Relaxed structures: amorphous SiO2/HfO2 with an oxide layer of 75% Ag and 25% Eu

Each slab has the added oxide between SiO2 below and HfO2 above. Learned potentials melted, quenched and relaxed it. DFT then relaxed only its middle, for up to 12 steps.

A slab (Ag6Eu2Hf24O102Si24), relaxed in r2SCAN:
158
Lattice="10.5 0 0 0 10.5 0 0 0 29" pbc="T T F"
O 0.985 2.749 5.382
O 1.237 5.369 5.508
O 4.037 5.784 5.58
O 2.299 7.861 5.733
O 2.121 0.061 5.756
O 10.129 0.573 5.756
O 9.185 4.072 5.964
Si 1.067 1.28 6.091
O 7.373 2.01 6.144
Si 0.334 4.105 6.079
O 6.572 4.59 6.067
Si 2.515 6.272 6.056
O 6.233 7.219 6.127
O 8.583 8.67 6.061
Si 5.492 5.781 6.393
Si 7.741 3.559 6.595
Si 1.964 9.177 6.631
O 6.373 9.893 6.6
Si 9.562 9.841 6.669
Si 7.108 8.425 6.76
Si 7.122 0.737 7.159
O 0.416 9.106 7.181
O 8.574 0.166 7.686
O 1.441 1.63 7.66
O 0.587 4.054 7.679
O 2.531 6.176 7.674
O 5.068 5.57 7.954
O 2.905 9.26 7.957
O 3.155 3.699 8.224
O 7.752 3.458 8.251
O 7.347 8.009 8.319
O 6.284 1.317 8.415
Si 1.657 3.068 8.396
Si 3.575 5.255 8.508
Ag 4.043 0.937 8.55
Si 7.13 2.525 9.414
Si 2.422 8.954 9.51
Si 7.671 7.622 9.843
O 9.288 7.397 9.884
O 1.455 7.705 9.905
O 1.43 2.727 9.957
O 3.388 5.592 10.03
O 1.557 10.242 10.022
O 6.25 3.73 10.175
O 6.825 6.315 10.235
O 3.836 9.155 10.302
O 8.003 1.745 10.432
Si 0.088 7.543 10.818
O 7.279 8.788 10.889
Si 6.954 4.945 11.092
O 8.577 4.733 11.192
Si 1.134 2.492 11.531
Si 1.042 10.114 11.58
O 10.485 8.909 11.716
Ag 4.11 4.738 11.781
Si 3.942 9.758 11.825
O 0.454 1.059 11.909
O 0.103 6.305 11.872
O 4.261 0.852 11.953
Ag 6.452 2.18 12.05
O 0.263 3.692 12.05
Si 9.795 4.928 12.191
Si 6.819 9.058 12.414
O 2.402 9.642 12.438
O 2.437 2.54 12.462
O 5.167 8.979 12.483
O 6.425 4.967 12.59
O 7.314 0.068 12.785
Si 3.725 1.89 13.164
O 4.734 3.106 13.394
O 7.317 8.023 13.526
O 8.645 2.414 13.654
O 9.424 4.855 13.828
Si 7.915 0.965 14.012
O 9.104 0.109 14.632
O 3.575 1.106 14.57
Si 9.402 3.416 14.734
Eu 6.227 4.119 14.752
O 6.633 1.393 14.934
Ag 10.047 6.623 14.95
Ag 2.487 9.391 15.231
O 5.857 6.089 15.348
Hf 6.474 7.87 15.34
O 5.145 9.295 15.278
O 0.3 3.029 15.394
O 8.279 3.622 15.896
O 0.527 8.236 15.917
Hf 4.97 0.584 15.97
Hf 9.908 9.86 16.221
O 8.113 8.573 16.262
O 1.067 0.364 16.55
Hf 0.736 2.245 17.244
O 5.905 3.66 17.151
O 2.665 6.866 17.285
O 9.258 1.234 17.425
O 6.332 0.942 17.471
O 4.026 10.228 17.505
Hf 7.527 2.62 17.601
O 9.496 6.505 17.645
O 6.021 7.568 17.638
O 2.554 2.17 17.945
Hf 0.939 7.533 17.911
Hf 8.016 7.913 18.186
O 9.843 9.102 18.211
Hf 3.987 7.993 18.294
O 0.13 3.797 18.388
O 2.069 8.96 18.698
O 7.898 4.049 18.909
Eu 5.953 5.262 18.922
Hf 2.702 0.386 19.072
Hf 9.554 5.21 19.212
Hf 5.829 0.115 19.275
Hf 9.297 0.264 19.27
Ag 2.513 4.154 19.316
O 7.595 9.479 19.303
O 0.693 1.06 19.494
O 7.696 1.486 19.625
O 7.789 6.542 19.647
O 4.272 6.564 19.615
O 4.354 1.448 19.73
O 0.627 6.541 19.653
O 4.415 9.318 19.736
O 2.5 0.14 21.312
O 6.009 0.143 21.31
O 9.511 0.143 21.305
O 2.498 5.392 21.314
O 6.008 5.397 21.31
O 9.505 5.396 21.316
O 2.503 2.664 21.512
O 6.006 2.668 21.502
O 9.504 2.67 21.503
O 2.513 7.917 21.509
O 6.012 7.92 21.5
O 9.515 7.918 21.508
Hf 0.752 1.55 21.795
Hf 4.256 1.552 21.797
Hf 7.757 1.552 21.791
Hf 0.762 6.801 21.802
Hf 4.262 6.803 21.795
Hf 7.762 6.803 21.796
Hf 2.504 4.135 22.897
Hf 6.007 4.137 22.891
Hf 9.504 4.136 22.897
Hf 2.513 9.386 22.897
Hf 6.015 9.385 22.892
Hf 9.515 9.388 22.893
O 0.756 0.175 23.267
O 4.259 0.177 23.265
O 7.766 0.177 23.261
O 0.75 2.984 23.324
O 4.258 2.988 23.322
O 7.754 2.986 23.32
O 0.756 5.425 23.274
O 4.254 5.427 23.263
O 7.753 5.429 23.269
O 0.767 8.233 23.329
O 4.268 8.236 23.324
O 7.762 8.236 23.322

A slab (Ag6Eu2Hf24O102Si24), relaxed in r2SCAN:
158
Lattice="10.5 0 0 0 10.5 0 0 0 28" pbc="T T F"
O 5.09 1.649 5.046
O 3.092 10.142 5.029
O 2.459 2.173 5.062
O 7.808 2.2 5.311
O 2.63 7.328 5.336
Si 3.602 1.123 5.532
O 10.441 2.784 5.626
O 6.095 4.151 5.573
O 2.141 4.635 5.72
O 9.418 0.23 5.79
Si 6.279 2.517 5.763
O 0.182 6.115 5.782
Si 3.26 8.761 5.879
Si 1.507 3.139 5.959
Si 9.194 1.832 6.088
Si 1.749 6.162 6.112
O 4.846 8.746 6.103
O 8.343 5.433 6.219
O 9.32 8.074 6.346
O 6.265 6.781 6.519
Si 6.777 5.261 6.563
O 7.219 9.412 6.641
Si 9.443 6.507 6.718
Si 8.832 9.543 6.742
Si 6.088 8.315 7.009
O 3.617 1.126 7.162
O 6.202 2.205 7.362
O 2.619 8.9 7.357
O 1.699 2.822 7.553
O 8.988 1.961 7.713
O 1.749 6.509 7.719
O 6.53 4.688 8.063
Si 3.077 2.262 8.19
O 9.324 9.931 8.241
O 4.138 3.494 8.29
O 9.465 6.393 8.349
Si 5.746 3.326 8.44
Si 2.61 7.685 8.431
O 5.972 8.357 8.641
O 3.969 6.852 8.745
Si 9.109 0.863 8.987
Ag 0.237 3.687 9.268
O 2.984 1.623 9.64
O 1.813 8.344 9.649
Si 5.097 7.514 9.711
O 10.425 1.451 9.782
O 6.213 2.822 9.873
Si 9.693 6.4 9.978
O 7.995 0.604 10.146
O 0.448 5.472 10.368
O 5.834 6.394 10.571
O 9.959 7.895 10.601
O 8.345 5.794 10.659
O 4.325 8.546 10.651
Si 0.92 8.548 10.982
Si 3.292 1.731 11.233
Si 0.413 1.215 11.359
O 0.74 10.127 11.36
Si 5.976 2.949 11.464
O 4.353 2.889 11.648
Si 7 5.88 11.576
Si 7.439 0.322 11.688
O 3.85 0.354 11.762
O 1.807 2 11.806
O 6.228 9.75 11.79
Si 4.631 9.457 11.946
O 6.615 4.326 11.991
O 6.788 1.747 12.174
O 1.674 7.837 12.208
O 9.931 1.902 12.408
Ag 1.125 5.603 12.469
O 8.606 10.23 12.612
O 7.167 6.681 12.932
Ag 8.957 3.953 13.038
O 4.043 8.771 13.263
Ag 9.189 6.899 13.57
O 10.34 8.754 13.962
Hf 2.108 8.559 14.106
Si 9.036 9.718 14.118
Eu 0.52 1.779 14.503
Ag 5.781 7.883 14.539
O 7.661 9.213 14.804
O 1.926 10.44 14.776
O 1.878 6.716 14.919
O 2 3.332 15.009
Ag 0.325 5.094 14.975
O 9.208 3.235 15.151
O 9.366 0.351 15.264
O 3.423 8.556 15.871
O 3.698 1.469 16.637
O 7.201 1.579 16.733
Hf 7.902 10.074 16.724
O 1.122 1.509 16.787
Hf 8.086 3.454 16.771
O 6.779 5.096 16.773
O 9.33 5.299 16.826
O 6.583 8.335 16.839
Hf 2.573 10.281 16.784
Hf 2.495 3.112 16.874
Hf 2.487 6.985 16.899
O 9.122 8.384 16.886
O 1.246 8.594 16.925
O 1.672 5.079 17.048
Hf 8.036 6.785 17.334
O 4.191 3.708 17.819
O 4.262 6.728 17.913
Eu 5.376 1.522 18.157
O 9.462 3.179 18.193
O 4.056 9.912 18.154
O 9.367 10.459 18.181
Hf 5.499 5.019 18.367
Hf 0.16 5.086 18.385
Hf 5.368 8.501 18.396
Hf 10.466 8.609 18.412
Hf 0.08 1.501 18.472
O 6.709 10.122 18.706
O 1.446 3.229 18.819
O 6.721 3.402 18.811
O 9.419 6.788 18.808
O 1.438 6.859 18.796
O 1.4 10.329 18.823
O 6.706 6.757 18.899
O 0.299 1.537 20.475
O 5.548 1.532 20.486
O 0.294 5.033 20.475
O 5.544 5.027 20.488
O 0.296 8.534 20.476
O 5.545 8.523 20.488
O 2.828 1.532 20.67
O 8.076 1.53 20.68
O 2.824 5.036 20.673
O 8.071 5.027 20.688
O 2.825 8.534 20.672
O 8.074 8.529 20.683
Hf 1.71 3.283 20.954
Hf 6.959 3.277 20.975
Hf 1.709 6.784 20.956
Hf 6.959 6.778 20.974
Hf 1.711 10.284 20.956
Hf 6.963 10.279 20.97
Hf 4.294 1.53 22.067
Hf 9.552 1.531 22.065
Hf 4.293 5.031 22.069
Hf 9.551 5.028 22.067
Hf 4.293 8.53 22.069
Hf 9.549 8.53 22.066
O 0.347 3.283 22.432
O 5.589 3.277 22.447
O 0.345 6.781 22.433
O 5.59 6.776 22.447
O 0.345 10.286 22.431
O 5.589 10.28 22.438
O 3.147 3.283 22.483
O 8.404 3.277 22.5
O 3.147 6.784 22.488
O 8.405 6.781 22.497
O 3.146 10.282 22.491
O 8.403 10.281 22.497

A slab (Ag6Eu2Hf24O102Si24), relaxed in r2SCAN:
158
Lattice="10.5 0 0 0 10.5 0 0 0 29" pbc="T T F"
O 4.387 8.602 5.438
O 2.157 7.042 5.578
O 7.006 9.18 5.603
O 1.742 9.541 5.656
O 4.971 0.527 5.848
O 9.665 8.575 5.865
Si 2.89 8.423 6.013
Si 5.517 9.542 6.154
O 5.868 2.868 6.292
O 2.182 4.626 6.317
O 10.315 5.756 6.257
O 10.125 0.453 6.385
O 7.888 6.806 6.361
Si 8.16 8.385 6.436
O 8.047 4.34 6.462
Si 0.329 9.527 6.475
O 3.144 2.26 6.601
Si 1.388 6 6.555
Si 4.702 1.822 6.759
O 0.4 2.81 6.776
Si 8.85 5.644 6.926
Si 1.938 3.24 7.08
Si 7.188 3.207 7.184
O 8.286 2.009 7.34
Si 9.874 1.693 7.357
O 3.113 8.473 7.63
O 5.635 9.435 7.768
O 8.072 8.752 8.031
O 0.643 9.047 8.013
O 1.496 6.551 8.086
O 4.987 1.571 8.352
O 8.966 5.626 8.549
Si 1.843 8.073 8.554
O 1.97 3.516 8.665
O 6.578 3.609 8.654
O 10.328 1.296 8.842
Si 6.776 9.222 8.895
O 6.575 0.128 9.74
O 4.339 4.468 9.801
Si 5.332 1.167 9.866
Si 5.876 3.979 10.014
Si 2.739 4.071 10.007
Si 8.557 5.499 10.129
O 1.997 8.006 10.148
O 7.022 8.272 10.206
Si 10.208 0.545 10.302
O 3.963 0.568 10.522
O 6.92 5.19 10.491
O 9.472 9.56 10.465
O 2.086 5.405 10.603
O 5.763 2.502 10.728
O 9.392 4.233 10.68
O 1.254 0.513 10.849
O 8.975 6.884 10.867
O 2.611 2.824 11.036
O 9.229 1.555 11.072
Si 8.474 8.418 11.111
Si 2.665 1.201 11.318
Si 2.138 6.865 11.349
Ag 5.43 7.138 11.267
Si 9.234 3.027 11.763
O 3.51 7.151 12.149
O 0.925 6.909 12.43
O 7.892 3.142 12.616
O 8.083 8.716 12.636
O 2.912 1.122 12.909
O 10.416 2.905 12.862
Ag 6.22 4.19 13.174
Ag 5.031 1.035 13.375
O 7.043 0.45 13.702
O 5.686 8.581 13.699
O 1.967 4.918 13.844
Si 7.113 9.336 13.852
Eu 1.741 2.797 14.004
O 4.837 5.394 14.045
Si 1.215 6.357 13.972
Hf 4.255 7.239 14.232
Eu 8.779 2.034 14.481
O 2.274 7.373 14.663
O 10.366 6.141 14.852
O 9.827 0.095 14.962
O 7.731 9.074 15.38
O 0.49 2.587 15.72
O 8.158 3.698 15.784
Ag 5.837 4.609 15.909
Ag 3.156 4.98 15.911
O 7.595 6.511 16.052
Si 8.776 10.184 16.064
Hf 9.138 5.365 16.194
O 4.627 7.178 16.153
O 7.997 1.075 16.492
O 9.181 9.377 17.444
Ag 0.93 7.737 17.538
O 2.288 3.995 17.596
Hf 7.671 7.789 17.558
Hf 0.88 2.559 17.668
O 9.686 4.014 17.745
O 6.091 9.111 17.742
O 6.287 3.62 17.788
O 2.863 8.79 17.816
Hf 8.027 2.587 17.935
O 1.904 0.992 18.047
O 9.292 6.532 17.983
Hf 4.531 7.761 18.025
O 9.814 1.559 18.528
O 6.501 6.63 18.648
O 4.106 6 18.836
O 4.384 0.806 19.174
O 7.509 1.097 19.208
Hf 2.715 10.182 19.233
Hf 5.923 4.814 19.324
Hf 2.589 4.844 19.371
Hf 9.884 5.144 19.429
O 1.065 6.172 19.395
Hf 5.998 10.315 19.399
Hf 9.457 10.281 19.367
O 0.813 3.633 19.792
O 7.907 3.993 19.753
O 7.915 8.98 19.783
O 0.74 9.409 19.768
O 4.301 3.751 19.914
O 4.435 8.83 19.875
O 2.588 4.935 21.47
O 6.09 4.931 21.47
O 9.588 4.934 21.469
O 2.595 10.18 21.465
O 6.089 10.183 21.468
O 9.596 10.185 21.465
O 2.591 2.406 21.656
O 6.086 2.406 21.66
O 9.588 2.409 21.663
O 2.589 7.655 21.666
O 6.093 7.653 21.657
O 9.585 7.657 21.664
Hf 0.84 3.524 21.949
Hf 0.838 8.771 21.948
Hf 4.342 8.771 21.95
Hf 7.838 8.773 21.948
Hf 4.338 3.526 21.951
Hf 7.837 3.523 21.951
Hf 2.591 0.936 23.047
Hf 9.59 0.936 23.049
Hf 6.088 0.938 23.052
Hf 2.586 6.185 23.056
Hf 6.089 6.187 23.053
Hf 9.584 6.186 23.054
O 0.836 4.89 23.425
O 4.336 4.893 23.426
O 7.836 4.893 23.424
O 0.843 10.14 23.42
O 4.342 10.143 23.422
O 7.843 10.146 23.417
O 0.843 2.082 23.472
O 4.337 2.087 23.479
O 7.837 2.086 23.478
O 0.832 7.332 23.478
O 4.341 7.335 23.477
O 7.835 7.338 23.484

A slab (Ag6Eu2Hf24O102Si24), relaxed in r2SCAN:
158
Lattice="10.5 0 0 0 10.5 0 0 0 29" pbc="T T F"
O 2.104 0.169 5.528
O 1.002 2.716 5.465
O 2.278 7.878 5.487
O 9.487 4.816 5.582
O 1.642 5.239 5.594
O 3.65 2.209 5.73
O 10.461 9.365 5.789
Si 0.465 4.179 6.007
Si 2.14 1.703 6.08
Si 1.547 9.244 6.069
O 7.857 9.764 6.136
O 6.905 5.936 6.23
O 4.192 6.049 6.172
Si 2.596 6.413 6.192
O 9.032 7.354 6.173
O 5.622 3.816 6.329
Si 8.516 5.862 6.443
O 6.033 1.217 6.502
Si 9.152 8.893 6.601
Si 4.952 2.414 6.678
Si 5.515 5.344 6.845
Si 6.982 0.121 7.204
O 0.287 3.91 7.597
O 2.01 1.713 7.716
O 2.138 6.531 7.747
O 1.738 9.137 7.672
O 8.753 5.523 8.007
O 6.092 9.52 8.034
O 8.085 0.843 8.187
O 4.447 2.524 8.228
O 9.304 9.105 8.236
O 5.449 5.414 8.481
O 3.814 0.083 8.596
Si 2.284 7.912 8.569
Si 9.769 4.477 8.697
Si 3.244 1.565 8.758
O 3.886 8.082 8.818
Si 4.805 9.402 9.005
Si 9.008 10.365 9.19
Ag 7.86 2.813 9.505
O 10.326 0.594 9.726
O 1.513 7.809 9.997
Si 5.501 5.202 10.07
O 10.15 4.794 10.165
O 3.151 1.958 10.322
O 6.96 4.612 10.371
O 8.073 9.944 10.414
O 4.291 4.28 10.59
O 5.284 9.28 10.553
O 5.398 6.655 10.749
Si 0.467 0.646 11.267
Si 4.048 2.87 11.395
O 1.608 9.996 11.364
Si 4.926 7.988 11.511
Si 1.827 8.396 11.512
O 5.539 2.201 11.624
O 0.763 2.098 11.751
Eu 8.618 5.096 11.796
O 3.359 8.041 11.837
Si 8.245 10.023 12.038
O 8.094 2.873 12.083
O 9.735 0.132 12.284
O 8.191 8.513 12.581
O 7.151 0.485 12.692
Si 6.776 2.094 12.707
O 0.939 7.765 12.711
O 3.43 3.106 12.848
O 5.7 7.946 12.91
O 9.989 4.737 13.443
Eu 9.986 2.333 13.591
O 7.744 6.202 13.625
Si 7.166 7.729 13.601
Ag 1.867 4.466 13.752
Ag 4.625 4.534 14.12
O 6.566 2.624 14.208
Si 0.976 7.707 14.383
Ag 3.178 1.256 14.689
O 1.167 2.054 14.928
O 1.942 6.488 14.92
O 9.987 7.302 14.949
O 7.047 8.424 15.022
O 1.44 9.106 15.033
Hf 9.189 5.433 15.154
O 8.886 1.168 15.303
O 5.105 6.175 15.468
O 9.515 3.549 15.591
Ag 9.157 9.505 15.606
O 4.095 9.947 15.6
O 7.417 4.821 16.045
Hf 7.577 2.497 16.167
Hf 5.321 8.439 16.16
Hf 0.091 2.001 16.645
Si 6.065 5.567 16.639
Hf 2.432 9.632 16.757
O 6.135 1.553 17.046
Hf 2.131 6.444 17
O 3.567 7.956 17.097
O 0.569 5.319 17.321
O 6.444 6.95 17.401
O 0.939 0.364 17.46
O 5.403 4.431 17.55
O 1.133 8.078 17.642
O 8.823 2.273 17.726
O 6.061 9.407 17.655
O 1.429 2.85 17.754
O 3.419 0.362 18.353
O 2.993 5.417 18.506
Hf 5.364 0.748 18.653
O 8.603 8.13 18.925
Hf 1.309 4.38 19.151
Hf 6.66 7.994 19.216
Hf 1.775 1.313 19.285
Hf 0.007 8.097 19.317
Hf 4.614 4.38 19.367
O 3.021 3.065 19.592
Ag 8.219 1.731 19.69
O 5.615 2.59 19.719
O 5.634 6.247 19.847
O 0.392 2.697 19.935
O 0.479 6.225 19.864
O 5.88 9.764 19.936
O 0.621 9.914 19.871
O 1.883 1.028 21.496
O 7.13 1.024 21.484
O 1.886 4.526 21.503
O 7.133 4.531 21.487
O 1.883 8.021 21.496
O 7.131 8.023 21.491
O 4.603 1.016 21.684
O 9.859 1.026 21.686
O 4.609 4.519 21.693
O 9.86 4.523 21.69
O 4.607 8.017 21.691
O 9.858 8.024 21.684
Hf 0.476 2.775 21.985
Hf 5.72 2.768 21.968
Hf 0.477 6.274 21.981
Hf 5.725 6.269 21.978
Hf 0.474 9.774 21.976
Hf 5.721 9.769 21.973
Hf 3.139 1.016 23.081
Hf 8.386 1.023 23.07
Hf 3.142 4.516 23.086
Hf 8.386 4.523 23.073
Hf 3.139 8.015 23.081
Hf 8.389 8.024 23.073
O 7.095 2.776 23.436
O 1.847 9.773 23.447
O 7.095 9.779 23.442
O 1.847 2.768 23.459
O 4.291 2.763 23.503
O 9.534 2.772 23.506
O 1.847 6.275 23.458
O 4.29 6.265 23.509
O 7.096 6.274 23.452
O 9.536 6.275 23.499
O 4.29 9.766 23.506
O 9.536 9.773 23.499

A slab (Ag6Eu2Hf24O102Si24), relaxed in r2SCAN:
158
Lattice="10.5 0 0 0 10.5 0 0 0 29" pbc="T T F"
O 3.56 4.599 5.401
O 1.228 3.155 5.604
O 5.62 2.829 5.727
O 6.222 5.467 5.655
O 1.014 5.761 5.754
O 0.452 0.403 5.998
Si 5.069 4.354 6.048
O 6.392 0.08 6.112
Si 2.032 4.522 6.053
O 8.871 6.285 6.069
O 6.923 8.059 6.176
O 0.21 8.219 6.259
Si 7.275 6.494 6.41
Si 0.953 1.858 6.565
Si 10.4 6.647 6.555
Si 6.131 1.59 6.679
Si 10.399 9.663 6.931
Si 7.186 9.444 6.991
O 8.786 9.761 7.101
O 2.431 1.623 7.174
O 7.603 1.926 7.238
O 10.278 2.245 7.619
O 4.848 4.446 7.654
O 2.263 4.556 7.665
O 5.017 1.381 7.833
O 8.531 4.134 7.994
O 7.056 6.276 8.002
Si 8.781 2.547 8.126
O 0.083 6.417 8.165
Si 3.51 1.493 8.366
O 0.661 9.747 8.377
O 6.623 9.384 8.526
Si 3.548 4.322 8.623
Si 7.683 5.137 8.932
O 3.064 0.186 9.176
O 3.448 2.837 9.271
Si 1.562 10.229 9.625
O 8.648 2.182 9.67
Si 10.311 6.116 9.716
O 6.559 4.424 9.853
O 3.622 5.381 9.854
O 8.782 5.672 9.966
Si 6.875 9.287 10.131
O 0.737 1.011 10.192
O 0.753 4.911 10.258
O 7.976 8.174 10.533
O 7.425 0.176 10.747
O 10.447 7.37 10.713
O 5.476 8.927 10.808
O 1.767 9.173 10.827
Si 8.09 1.586 11.053
Si 6.462 4.052 11.431
Si 3.833 5.506 11.468
O 6.893 2.508 11.649
Si 9.236 8.069 11.571
Si 0.504 1.468 11.718
Si 1.024 4.478 11.793
O 4.957 4.402 11.918
O 1.198 2.901 11.952
O 4.246 6.972 11.954
O 9.397 1.641 12.051
Si 4.855 8.475 12.234
O 9.664 9.451 12.192
O 7.511 4.925 12.265
O 2.429 5.165 12.258
Si 2.035 9.491 12.413
O 3.651 9.526 12.566
O 1.406 0.502 12.657
O 10.26 4.838 12.751
O 8.878 7.048 12.836
Si 8.775 5.45 13.105
O 5.874 8.5 13.45
O 1.512 8.565 13.618
Ag 8.721 9.942 13.96
O 8.528 4.997 14.634
Ag 2.887 5.888 14.784
Ag 10.494 7.35 14.91
Ag 0.723 10.402 14.921
Ag 6.467 5.488 15.077
Ag 2.662 8.533 15.586
Eu 6.313 8.622 15.598
Eu 10.163 3.645 15.676
O 7.794 10.351 15.737
O 0.948 5.465 15.784
O 4.773 6.583 15.756
O 0.829 1.743 15.972
O 9.147 2.412 17.324
O 5.798 9.863 17.355
O 2.852 10.092 17.438
O 2.724 7.378 17.538
O 6.606 7.413 17.515
Hf 8.003 0.738 17.551
O 6.214 1.927 17.623
O 9.708 4.845 17.561
O 2.874 4.897 17.578
O 6.398 4.877 17.564
O 9.772 7.376 17.589
O 9.903 10.322 17.613
O 2.938 2.099 17.706
Hf 1.202 0.831 17.762
Hf 1.063 6 17.826
Hf 4.562 6 17.767
Hf 4.502 0.796 18.06
Hf 8.087 6.041 18.08
Hf 9.828 8.794 19.045
O 7.934 9.799 19.025
Hf 6.333 3.385 19.08
Hf 9.678 3.364 19.099
Hf 2.839 3.516 19.1
Hf 2.764 8.679 19.098
Hf 6.237 8.695 19.092
O 1.017 4.527 19.222
O 4.616 4.538 19.278
O 1.119 9.804 19.291
O 0.887 2.028 19.395
O 4.596 7.273 19.402
O 8.04 4.583 19.464
O 1.054 7.291 19.525
O 4.49 9.844 19.478
O 8.046 2.015 19.552
O 4.591 2.069 19.622
O 8.047 7.329 19.605
O 2.785 3.189 21.198
O 6.288 3.192 21.195
O 9.779 3.195 21.2
O 2.801 8.438 21.192
O 6.294 8.441 21.192
O 9.787 8.443 21.198
O 2.79 0.663 21.387
O 6.294 0.666 21.386
O 9.792 0.665 21.39
O 2.793 5.911 21.391
O 6.293 5.913 21.394
O 9.793 5.917 21.401
Hf 1.041 1.779 21.681
Hf 4.542 1.78 21.676
Hf 8.041 1.784 21.679
Hf 1.046 7.026 21.681
Hf 4.545 7.029 21.678
Hf 8.042 7.032 21.683
Hf 2.791 4.443 22.784
Hf 6.29 4.443 22.784
Hf 9.789 4.444 22.788
Hf 2.795 9.691 22.776
Hf 6.294 9.694 22.776
Hf 9.793 9.695 22.781
O 1.05 8.397 23.148
O 4.549 8.4 23.149
O 1.043 0.338 23.207
O 4.543 0.342 23.201
O 8.045 0.345 23.204
O 1.035 3.147 23.154
O 4.54 3.149 23.151
O 8.034 3.151 23.156
O 1.045 5.589 23.213
O 4.539 5.592 23.209
O 8.04 5.594 23.213
O 8.039 8.402 23.156

A slab (Ag6Eu2Hf24O102Si24), relaxed in r2SCAN:
158
Lattice="10.5 0 0 0 10.5 0 0 0 28" pbc="T T F"
O 8.038 7.598 5.008
O 9.515 9.741 5.031
O 1.297 8.131 5.094
O 1.614 5.299 5.211
O 1.598 0.231 5.258
O 8.597 4.931 5.394
O 2.584 2.646 5.508
O 6.602 9.758 5.487
Si 8.099 9.102 5.638
Si 0.568 9.525 5.591
Si 1.216 6.733 5.935
O 4.185 0.449 5.969
O 0.085 3.268 6.006
Si 1.607 3.85 6.016
Si 8.619 6.443 5.972
Si 2.69 1.112 6.091
O 10.165 6.702 6.374
Si 9.147 3.828 6.47
O 7.977 2.748 6.636
Si 5.559 10.349 6.627
O 0.426 9.484 7.218
O 7.773 6.522 7.345
O 2.138 6.81 7.27
O 8.351 9.051 7.25
O 6.371 1.012 7.374
O 2.039 4.202 7.534
O 2.243 1.185 7.66
O 9.152 0.88 7.835
Si 7.746 1.691 7.831
O 5.19 9.317 7.859
O 9.245 4.48 7.978
Si 9.56 9.828 8.005
Si 2.451 5.575 8.282
Si 8.066 5.465 8.525
O 4.051 5.562 8.528
O 6.657 4.666 8.605
Si 2.727 0.989 9.222
O 7.583 2.322 9.297
O 4.335 0.766 9.361
Si 5.259 4.931 9.43
O 1.294 5.706 9.387
Si 5.294 9.949 9.402
O 9.633 9.378 9.571
O 2.195 10.057 9.839
O 8.584 6.183 9.855
O 6.704 0.017 10.027
O 2.356 2.3 10.132
O 4.535 3.701 10.214
O 4.879 8.829 10.516
Si 7.5 1.341 10.569
O 5.738 5.97 10.568
Si 1.355 6.008 10.952
O 1.851 7.553 11.02
O 8.973 0.907 11.062
Si 3.165 3.397 11.082
Si 9.524 9.866 11.148
Si 1.924 9.168 11.177
O 2.37 4.826 11.437
Si 8.821 5.759 11.389
O 8.452 4.187 11.593
O 10.405 5.962 11.708
O 0.57 9.835 11.737
O 6.775 2.188 11.753
Si 6.13 6.074 12.126
Si 4.69 8.698 12.138
O 8.659 9.057 12.214
O 7.695 6.543 12.277
O 3.104 9.231 12.34
O 3.452 2.821 12.539
Si 7.368 3.476 12.602
Ag 4.865 1.211 12.71
O 5.047 7.171 12.654
O 6.135 4.581 12.834
O 5.418 9.658 13.177
O 8.092 2.983 13.925
Ag 10.011 8.9 13.926
Ag 10.026 3.949 14.244
Ag 1.336 6.618 14.165
Ag 7.402 9.719 14.226
Eu 3.207 3.148 14.81
Eu 3.182 10.135 14.842
O 1.422 4.632 14.933
O 1.39 8.625 14.942
Ag 9.054 1.321 14.954
O 1.881 1.41 15.048
O 4.874 1.37 15.103
O 9.968 0.014 16.422
O 4.572 9.549 16.523
O 4.83 3.52 16.571
O 10.246 6.615 16.642
O 7.172 10.186 16.638
Hf 6.064 1.565 16.69
O 10.221 3.128 16.689
O 7.344 3.201 16.796
O 2.237 6.624 16.842
O 4.981 6.631 16.779
O 7.441 6.678 16.811
O 2.243 3.181 16.915
Hf 1.003 8.278 16.949
O 2.08 10.127 16.932
Hf 0.973 1.437 17.022
Hf 0.94 4.908 17.025
Hf 6.183 4.978 17.219
Hf 6.101 8.339 17.2
O 4.713 1.364 18.128
Hf 8.895 6.699 18.215
O 9.95 8.54 18.247
Hf 8.759 10.277 18.163
Hf 8.841 3.123 18.255
Hf 3.633 3.186 18.327
Hf 3.602 6.638 18.32
Hf 3.569 10.075 18.299
O 9.958 4.908 18.45
O 10.002 1.397 18.527
O 2.264 1.411 18.729
O 7.459 1.403 18.653
O 2.238 4.912 18.722
O 4.789 4.91 18.67
O 7.489 4.923 18.746
O 2.237 8.364 18.704
O 4.791 8.378 18.712
O 7.483 8.477 18.704
O 3.391 3.164 20.38
O 8.643 3.163 20.384
O 3.394 6.664 20.377
O 8.645 6.662 20.383
O 3.394 10.164 20.378
O 8.644 10.164 20.382
O 0.864 3.164 20.575
O 6.114 3.162 20.574
O 0.865 6.664 20.574
O 6.118 6.663 20.574
O 0.865 10.164 20.571
O 6.116 10.164 20.575
Hf 1.98 1.415 20.861
Hf 7.231 1.414 20.867
Hf 1.979 4.915 20.861
Hf 7.23 4.912 20.865
Hf 1.981 8.414 20.859
Hf 7.232 8.413 20.864
Hf 4.643 3.161 21.965
Hf 9.894 3.163 21.968
Hf 4.644 6.662 21.961
Hf 9.895 6.663 21.967
Hf 4.644 10.162 21.964
Hf 9.896 10.162 21.965
O 3.348 1.415 22.336
O 8.6 1.415 22.342
O 3.347 4.918 22.335
O 8.598 4.915 22.341
O 3.349 8.417 22.334
O 8.6 8.416 22.34
O 0.542 1.412 22.388
O 5.79 1.413 22.391
O 0.541 4.914 22.389
O 5.789 4.911 22.387
O 0.542 8.414 22.387
O 5.791 8.412 22.387
